Relaxed crystal structures

K2TaF7 (P21/c), relaxed in r2SCAN:
{"group": "P2_1/c", "cell": {"a": 5.783, "b": 12.665, "c": 8.505, "beta": 89.96}, "sites": [["K", "4e", 0.2362, 0.2173, 0.0551], ["K", "4e", 0.2368, 0.5601, 0.1798], ["Ta", "4e", 0.2741, 0.6289, 0.72], ["F", "4e", 0.0434, 0.6074, 0.8885], ["F", "4e", 0.0442, 0.7439, 0.6983], ["F", "4e", 0.1936, 0.6255, 0.4988], ["F", "4e", 0.2078, 0.0216, 0.2082], ["F", "4e", 0.4343, 0.0768, 0.8696], ["F", "4e", 0.4634, 0.7423, 0.207], ["F", "4e", 0.4655, 0.6101, 0.9089]]}

KTeF5 (Pnma), relaxed in r2SCAN:
{"group": "Pnma", "cell": {"a": 6.689, "b": 5.894, "c": 11.933}, "sites": [["K", "4c", 1.0039, 0.75, 0.124], ["Te", "4c", 0.3575, 0.25, 0.116], ["F", "4c", 0.0715, 0.25, 0.1187], ["F", "8d", 0.2908, 0.0218, -0.0007], ["F", "8d", 0.3002, 0.0069, 0.2266]]}

K3ZnF5 (P4/mmm), relaxed in r2SCAN:
{"group": "P4/mmm", "cell": {"a": 3.992, "c": 9.217}, "sites": [["Zn", "1a", 0, 0, 0], ["K", "2h", 0.5, 0.5, 0.2111], ["K", "1b", 0, 0, 0.5], ["F", "2f", 0, 0.5, 0], ["F", "2g", 0, 0, 0.2212], ["F", "1d", 0.5, 0.5, 0.5]]}

KSc2F7 (Cmmm), relaxed in PBEsol:
{"group": "Cmmm", "cell": {"a": 6.508, "b": 10.584, "c": 4.035}, "sites": [["K", "2c", 0.5, 0, 0.5], ["Sc", "4i", 0, 0.1931, 0], ["F", "2a", 0, 0, 0], ["F", "4j", 0, 0.2023, 0.5], ["F", "8p", 0.311, 0.1447, 0]]}
